Relaxed point defects in Sc3ZnGa2 (Cmcm)

Each is one defect in a periodic cell, named by the atoms that it adds and removes. Nearby atoms may have rearranged, and its site needn't be the most stable one. Unless it was free, the lattice is the bulk crystal's, which may come from another functional.

One interstitial H atom (Ga12HSc18Zn6, net moment 6.3 μB), relaxed in r2SCAN with the lattice free:
37
Lattice="5.3013 -5.3098 -0.0002 5.3013 5.3097 0.0002 10.6026 0.0005 12.3858" pbc="T T T"
Sc 5.377 -3.674 1.011
H 7.069 -2.585 1.034
Ga 1.767 -0.815 1.012
Ga 5.093 -0.73 1.015
Ga 9.044 -0.73 1.015
Sc 3.459 1.636 1.011
Sc 7.069 1.573 1.023
Sc 7.069 -1.602 2.901
Sc 10.623 -1.616 3.124
Zn 5.24 0.78 3.066
Zn 8.897 0.78 3.066
Zn 12.37 0.765 3.121
Sc 8.816 3.694 3.124
Ga 5.386 -0.814 5.108
Ga 8.751 -0.814 5.108
Sc 7.069 1.611 5.051
Sc 8.862 -3.722 5.173
Ga 12.37 -0.796 5.169
Sc 10.577 1.588 5.173
Ga 10.718 -4.532 7.205
Sc 10.539 -1.618 7.208
Sc 14.201 -1.618 7.208
Ga 12.37 0.736 7.208
Ga 8.721 0.777 7.205
Sc 12.37 3.655 7.215
Zn 12.37 -0.808 9.233
Sc 10.58 1.572 9.233
Sc 14.16 1.571 9.233
Sc 12.37 -3.723 9.34
Zn 15.99 -0.822 9.298
Zn 14.051 4.488 9.298
Sc 14.113 -1.636 11.276
Ga 12.37 0.755 11.277
Ga 15.867 0.772 11.338
Ga 19.476 0.772 11.338
Sc 15.928 3.674 11.276
Sc 17.671 -1.619 11.512
